Relaxed structures from a DFT study of the gas-phase ligand exchange NbBr5 + SiH3N(CH3)2 → Nb(N(CH3)2)Br4 + SiH3Br

They can include metastable forms and fragments. Learned potentials proposed many of the starting structures.

A free molecule (4 Br, 2 C, 6 H, 1 N and 1 Nb atoms, singlet), relaxed in ωB97X-D3(BJ):
14
pbc="F F F"
Nb -0.504 -0.71 1.299
Br 1.259 0.334 2.719
Br 0.483 -2.895 1.736
Br -2.159 0.533 2.585
Br -2.356 -1.88 0.109
C 0.564 -0.61 -1.419
H 0.608 -1.683 -1.19
H -0.139 -0.464 -2.257
H 1.57 -0.267 -1.709
N 0.101 0.143 -0.261
C 0.135 1.594 -0.381
H -0.407 1.906 -1.289
H -0.336 2.065 0.492
H 1.183 1.934 -0.434

The reactants' complex (5 Br, 2 C, 9 H, 1 N, 1 Nb and 1 Si atoms, singlet), relaxed in ωB97X-D3(BJ):
19
pbc="F F F"
Nb 1.615 1 0.845
Br 2.155 -1.162 1.894
Br 0.162 1.453 2.8
Br 2.765 0.364 -1.243
Br 3.544 2.132 1.715
Br 0.655 3.014 -0.196
C 0.06 -1.641 -0.506
H 0.994 -1.716 -1.079
H 0.177 -2.192 0.432
H -0.757 -2.094 -1.09
N -0.254 -0.208 -0.232
C -0.662 0.396 -1.535
H -1.409 -0.251 -2.024
H -1.098 1.387 -1.376
H 0.212 0.495 -2.191
Si -1.738 -0.217 0.791
H -1.469 -0.956 2.037
H -2.736 -0.971 -0.015
H -2.215 1.166 0.974
